Relaxed structures: Ti2AlN on CdSe(0001)

The contact is strained to fit the semiconductor's face, in one or more orientations, and the learned potential PET-MAD chose the terminations. DFT then relaxed each cell, with the semiconductor's middle held.

A periodic cell with two interfaces (Al27Cd27N36Se33Ti72), relaxed in r2SCAN:
195
Lattice="8.6923 0 0 -4.3461 7.5277 0 -1.9728 2.3527 51.329" pbc="T T T"
Se 0 2.509 1.332
Se 4.346 2.509 1.332
Se -2.173 6.273 1.332
Se 2.173 6.273 1.332
Cd -2.173 3.764 2.212
Cd 2.173 3.764 2.212
Cd -4.346 7.528 2.212
Cd 0 7.528 2.212
Se -2.173 3.764 4.877
Se 2.173 3.764 4.877
Se -4.346 7.528 4.877
Se 0 7.528 4.877
Cd 0 2.509 5.757
Cd 4.346 2.509 5.757
Cd -2.173 6.273 5.757
Cd 2.173 6.273 5.757
Se -0.005 2.495 8.448
Se 4.365 2.497 8.448
Se -2.162 6.266 8.385
Se 2.182 6.282 8.448
Cd 2.182 3.757 9.222
Cd -2.164 3.766 9.283
Cd -4.324 7.513 9.28
Cd 0.002 7.517 9.284
Se 2.165 3.763 11.893
Se -2.173 4.386 11.929
Se -3.794 7.204 11.931
Se -0.544 7.208 11.929
Se 6.512 1.253 11.96
Ti -0.719 5.428 13.8
Ti 5.073 5.424 13.807
Ti -2.166 7.942 13.807
Ti 0.755 2.934 13.877
Ti 3.595 2.937 13.864
Ti 6.524 2.909 13.863
Ti 2.178 5.398 13.877
Ti 0.738 7.943 13.864
Ti 3.609 7.948 13.85
N 0.721 1.261 15.041
N 3.624 1.261 15.038
N -0.717 3.75 15.039
N 5.061 3.75 15.038
N -2.172 6.267 14.977
N 0.735 6.265 15.039
N 3.609 6.264 15.041
N 6.518 1.25 15.083
N 2.172 3.759 15.068
Ti -0.721 2.088 16.243
Ti 2.171 2.084 16.239
Ti 5.061 2.091 16.237
Ti -2.175 4.6 16.194
Ti 0.717 4.599 16.235
Ti 3.622 4.597 16.239
Ti -3.625 7.105 16.185
Ti -0.73 7.102 16.194
Ti 2.172 7.099 16.243
Al 0.728 2.918 18.493
Al 3.628 2.918 18.499
Al 6.523 2.924 18.488
Al -0.72 5.428 18.487
Al 2.179 5.429 18.493
Al 5.075 5.43 18.485
Al -2.17 7.937 18.485
Al 0.724 7.936 18.488
Al 3.637 7.931 18.485
Ti -0.721 2.084 20.75
Ti 0.726 4.594 20.75
Ti 2.176 7.101 20.749
Ti 2.176 2.083 20.751
Ti 5.074 2.084 20.751
Ti -2.171 4.593 20.751
Ti 3.626 4.593 20.751
Ti -3.619 7.102 20.753
Ti -0.722 7.104 20.751
N 0.728 1.247 21.944
N 3.626 1.247 21.945
N 6.524 1.246 21.944
N -0.72 3.755 21.944
N 2.177 3.756 21.945
N 5.075 3.755 21.945
N -2.168 6.265 21.944
N 0.729 6.266 21.944
N 3.625 6.265 21.944
Ti 0.729 2.918 23.134
Ti 3.628 2.918 23.135
Ti 6.524 2.918 23.136
Ti -0.72 5.428 23.135
Ti 2.179 5.428 23.134
Ti 5.076 5.428 23.136
Ti -2.168 7.936 23.136
Ti 0.73 7.938 23.135
Ti 3.627 7.938 23.135
Al -0.724 2.084 25.398
Al 2.174 2.085 25.398
Al 5.072 2.084 25.399
Al -2.172 4.593 25.398
Al 0.726 4.594 25.398
Al 3.623 4.594 25.398
Al -3.622 7.103 25.398
Al -0.723 7.103 25.398
Al 2.173 7.104 25.398
Ti 0.73 2.919 27.662
Ti 3.627 2.919 27.661
Ti 6.525 2.919 27.661
Ti -0.719 5.429 27.66
Ti 2.18 5.428 27.66
Ti 5.076 5.429 27.661
Ti -2.168 7.936 27.66
Ti 0.73 7.936 27.661
Ti 3.626 7.936 27.659
N -0.72 3.756 28.852
N 2.178 3.756 28.852
N 5.075 3.755 28.852
N -2.169 6.266 28.853
N 0.729 6.265 28.852
N 3.626 6.265 28.854
N -3.618 8.775 28.852
N -0.721 8.773 28.851
N 2.177 8.774 28.852
Ti -0.722 2.084 30.045
Ti 2.177 2.084 30.045
Ti 5.073 2.083 30.043
Ti -2.17 4.593 30.045
Ti 0.728 4.593 30.043
Ti 3.626 4.592 30.046
Ti -3.619 7.103 30.044
Ti -0.721 7.101 30.046
Ti 2.177 7.101 30.046
Al 0.729 2.914 32.297
Al 3.632 2.917 32.312
Al 6.511 2.918 32.308
Al -0.722 5.425 32.303
Al 2.184 5.43 32.309
Al 5.079 5.436 32.312
Al -2.173 7.932 32.304
Al 0.732 7.938 32.314
Al 3.627 7.934 32.311
Ti 2.176 2.078 34.544
Ti 0.73 4.596 34.545
Ti -0.739 2.087 34.551
Ti 5.073 2.079 34.591
Ti -2.185 4.598 34.583
Ti 3.638 4.598 34.592
Ti -3.623 7.101 34.589
Ti -0.734 7.099 34.56
Ti 2.18 7.112 34.591
N 2.21 3.765 35.733
N 0.722 6.29 35.723
N -3.644 8.793 35.739
N 5.073 3.74 35.804
N -0.72 3.763 35.751
N -2.178 6.264 35.788
N 3.614 6.263 35.796
N -0.732 8.749 35.751
N 2.174 8.771 35.777
Ti 0.761 2.954 36.879
Ti -0.699 5.439 36.902
Ti 2.151 5.44 36.928
Ti 3.626 2.865 36.97
Ti 6.57 2.902 36.971
Ti 5.057 5.409 36.993
Ti 0.716 7.932 37.001
Ti -2.221 7.956 36.96
Ti 3.611 7.963 36.994
Se 0.054 1.944 38.929
Se 3.274 4.403 38.9
Se -1.999 4.637 38.888
Se -0.953 8.433 38.976
Cd 0.744 5.949 39.399
Cd -3.79 6.76 39.525
Cd 1.677 9.187 39.535
Se 2.278 2.422 41.932
Se 0.232 6.097 41.996
Se 6.521 2.279 42.064
Se 4.566 6.263 42.072
Cd -1.993 4.844 42.834
Cd 2.407 4.83 42.902
Cd -0.068 8.627 42.932
Cd -4.177 8.804 42.925
Se -1.973 4.862 45.572
Se 2.373 4.862 45.572
Se -4.146 8.626 45.572
Se 0.2 8.626 45.572
Cd 2.373 2.353 46.452
Cd 6.719 2.353 46.452
Cd 0.2 6.117 46.452
Cd 4.546 6.117 46.452
Se 2.373 2.353 49.117
Se 6.719 2.353 49.117
Se 0.2 6.117 49.117
Se 4.546 6.117 49.117
Cd -1.973 4.862 49.997
Cd 2.373 4.862 49.997
Cd -4.146 8.626 49.997
Cd 0.2 8.626 49.997

A periodic cell with two interfaces (Al14Cd19N21Se25Ti42), relaxed in r2SCAN:
121
Lattice="0 7.5277 0 -6.5192 -3.7639 0 -2.795 -2.007 44.3807" pbc="T T T"
Se -6.519 -1.255 1.332
Se -2.173 -1.255 1.332
Se -4.346 2.509 1.332
Cd -6.519 -3.764 2.212
Cd -4.346 0 2.212
Cd -2.173 3.764 2.212
Se -6.519 -3.764 4.877
Se -4.346 0 4.877
Se -2.173 3.764 4.877
Cd -6.519 -1.255 5.757
Cd -2.173 -1.255 5.757
Cd -4.346 2.509 5.757
Se -6.511 -1.286 8.444
Se -2.181 -1.26 8.442
Se -4.334 2.507 8.444
Cd -6.538 -3.781 9.286
Cd -4.332 0.008 9.263
Cd -2.153 3.732 9.258
Se -5.061 -0.259 11.896
Se -2.138 1.216 11.908
Se -5.925 3.194 11.902
Se -1.983 4.496 11.886
Ti -6.522 1.224 13.698
Ti -0.934 0.167 13.841
Ti -3.714 0.717 13.843
Ti -1.86 2.83 13.829
Ti -5.588 -1.5 13.891
Ti -4.609 3.41 13.906
Ti -2.831 5.554 13.878
N -6.815 -0.384 15.015
N -4.969 1.778 15.022
N -1.242 6.065 15.018
N -5.89 -3.098 15.079
N -4.056 -0.905 15.075
N -2.169 1.23 15.08
N -3.075 3.936 15.08
Ti -5.282 0.168 16.231
Ti -6.209 2.827 16.228
Ti -1.53 4.455 16.226
Ti -4.344 -2.534 16.294
Ti -7.139 -1.997 16.274
Ti -2.482 -0.391 16.263
Ti -3.404 2.303 16.275
Al -7.44 -3.609 18.535
Al -5.582 -1.445 18.54
Al -3.717 0.692 18.539
Al -6.509 1.231 18.537
Al -1.856 2.844 18.538
Al -4.658 3.375 18.541
Al -2.778 5.525 18.542
Ti -4.346 -2.538 20.816
Ti -7.141 -1.999 20.815
Ti -2.482 -0.387 20.82
Ti -5.277 0.15 20.821
Ti -3.414 2.302 20.817
Ti -6.207 2.84 20.821
Ti -1.551 4.452 20.823
N -5.893 -3.065 22.027
N -4.03 -0.916 22.027
N -6.825 -0.377 22.029
N -2.168 1.235 22.028
N -4.962 1.773 22.029
N -7.756 2.31 22.03
N -3.1 3.924 22.028
Ti -7.441 -3.596 23.236
Ti -5.579 -1.445 23.232
Ti -3.716 0.707 23.238
Ti -6.508 1.244 23.241
Ti -1.854 2.856 23.235
Ti -4.648 3.394 23.235
Ti -2.784 5.546 23.234
Al -4.348 -2.516 25.514
Al -7.142 -1.988 25.518
Al -2.471 -0.375 25.513
Al -5.274 0.16 25.518
Al -8.074 0.689 25.513
Al -3.412 2.316 25.517
Al -6.21 2.85 25.522
Ti -7.447 -3.58 27.822
Ti -5.598 -1.444 27.812
Ti -3.709 0.702 27.776
Ti -6.524 1.229 27.778
Ti -1.85 2.85 27.821
Ti -4.65 3.407 27.781
Ti -2.785 5.543 27.77
N -4.961 1.776 28.94
N -5.892 -3.06 29.044
N -4.057 -0.929 28.979
N -7.759 2.339 28.986
N -3.076 3.914 28.995
N -6.835 -0.373 29.057
N -2.162 1.231 29.051
Ti -4.317 -2.552 30.193
Ti -2.522 -0.398 30.212
Ti -5.261 0.186 30.178
Ti -8.061 0.73 30.225
Ti -3.429 2.293 30.179
Ti -6.187 2.821 30.161
Ti -7.129 -1.998 30.333
Se -7.571 -4.155 32.154
Se -5 -1.286 32.159
Se -2.202 3.154 32.163
Cd -4.952 1.806 32.683
Se -7.126 -1.999 35.011
Se -2.781 5.528 34.959
Se -4.954 1.767 35.221
Cd -4.936 -3.121 35.934
Cd -2.676 0.428 35.931
Cd -7.25 0.46 35.93
Se -7.141 0.502 38.624
Se -2.795 0.502 38.624
Se -4.968 4.266 38.624
Cd -7.141 -2.007 39.504
Cd -4.968 1.757 39.504
Cd -2.795 5.521 39.504
Se -7.141 -2.007 42.169
Se -4.968 1.757 42.169
Se -2.795 5.521 42.169
Cd -7.141 0.502 43.048
Cd -2.795 0.502 43.048
Cd -4.968 4.266 43.048
